Relaxed structures from a DFT study of the aqueous equilibrium [ScF5(H2O)]²⁻ + F⁻ ⇌ [ScF6]³⁻ + H2O

They can include metastable forms and fragments. Learned potentials proposed many of the starting structures.

A dissolved species (6 F and 1 Sc atoms, charge -3, singlet), relaxed in B3LYP-D4 in a continuum of water:
7
pbc="F F F"
Sc 0 0 0
F 0.423 1.967 0.367
F 1.935 -0.499 0.443
F -0.517 -0.256 1.964
F 0.517 0.256 -1.964
F -0.423 -1.967 -0.366
F -1.935 0.5 -0.443

A dissolved species with 12 outer waters (6 F, 24 H, 12 O and 1 Sc atoms, charge -3, singlet), relaxed in B3LYP-D4 in a continuum of water:
43
pbc="F F F"
Sc 0.022 -0.223 -0.039
F 0.707 1.631 0.499
F 1.604 -1.132 0.805
F -0.953 -0.34 1.766
F 1.028 -0.104 -1.81
F -0.804 -2.005 -0.589
F -1.581 0.729 -0.901
O 0.518 1.829 -3.659
H -0.183 2.352 -3.214
H 0.704 1.108 -3.018
O 3.554 0.848 -1.89
H 2.658 0.442 -1.939
H 3.38 1.696 -1.421
O 5.187 -3.192 -0.635
H 6.126 -3.178 -0.398
H 4.834 -2.323 -0.312
O -1.478 3.077 -2.102
H -1.573 2.221 -1.615
H -2.331 3.212 -2.539
O -3.066 1.237 2.224
H -2.285 0.641 2.155
H -3.596 0.975 1.439
O -4.105 0.219 -0.2
H -3.216 0.47 -0.542
H -3.994 -0.744 -0.022
O -3.369 -2.452 0.203
H -2.476 -2.31 -0.185
H -3.169 -2.542 1.158
O -0.373 -4.084 1.121
H -0.933 -3.731 1.84
H -0.444 -3.383 0.438
O -2.116 -2.502 2.735
H -2.399 -2.375 3.652
H -1.662 -1.663 2.469
O 2.708 3.074 -0.442
H 3.274 3.297 0.312
H 1.954 2.562 -0.054
O 4.171 -0.813 0.249
H 4.085 -0.205 -0.524
H 3.231 -0.966 0.513
O -1.205 3.282 1.544
H -0.507 2.708 1.16
H -1.927 2.655 1.767

A dissolved species with 12 outer waters (6 F, 24 H, 12 O and 1 Sc atoms, charge -3, singlet), relaxed in B3LYP-D4 in a continuum of water:
43
pbc="F F F"
Sc -0.094 0.251 -1.099
F 0.307 2.246 -1.093
F 1.849 -0.134 -0.575
F -0.638 0.44 0.879
F 0.445 0.025 -3.019
F -0.512 -1.777 -0.864
F -1.996 0.574 -1.678
O -2.941 -2.243 0.38
H -2.082 -2.092 -0.065
H -3.396 -1.374 0.309
O -0.231 -3.858 -2.513
H -0.388 -3.098 -1.905
H -1.107 -4.089 -2.856
O 2.68 0.56 1.86
H 2.477 0.292 0.932
H 2.024 0.039 2.374
O 1.509 3.024 1.224
H 1.08 2.767 0.377
H 1.936 2.194 1.54
O 0.706 -3.163 1.088
H 0.205 -2.692 0.381
H 0.232 -3.996 1.229
O -4.049 0.328 -0.031
H -3.751 0.896 0.708
H -3.334 0.452 -0.703
O -2.57 2.001 1.703
H -2.523 2.153 2.659
H -1.802 1.412 1.484
O 3.293 5.068 0.902
H 2.641 4.331 1.018
H 2.905 5.815 1.38
O -1.748 3.857 -0.284
H -1.012 3.306 -0.628
H -2.099 3.323 0.459
O 0.503 -0.957 2.837
H 0.011 -0.42 2.172
H 0.615 -1.817 2.377
O 1.199 -2.197 -4.301
H 0.951 -1.349 -3.863
H 0.73 -2.869 -3.761
O 3.001 -2.569 -0.504
H 2.635 -1.661 -0.603
H 2.339 -2.997 0.073
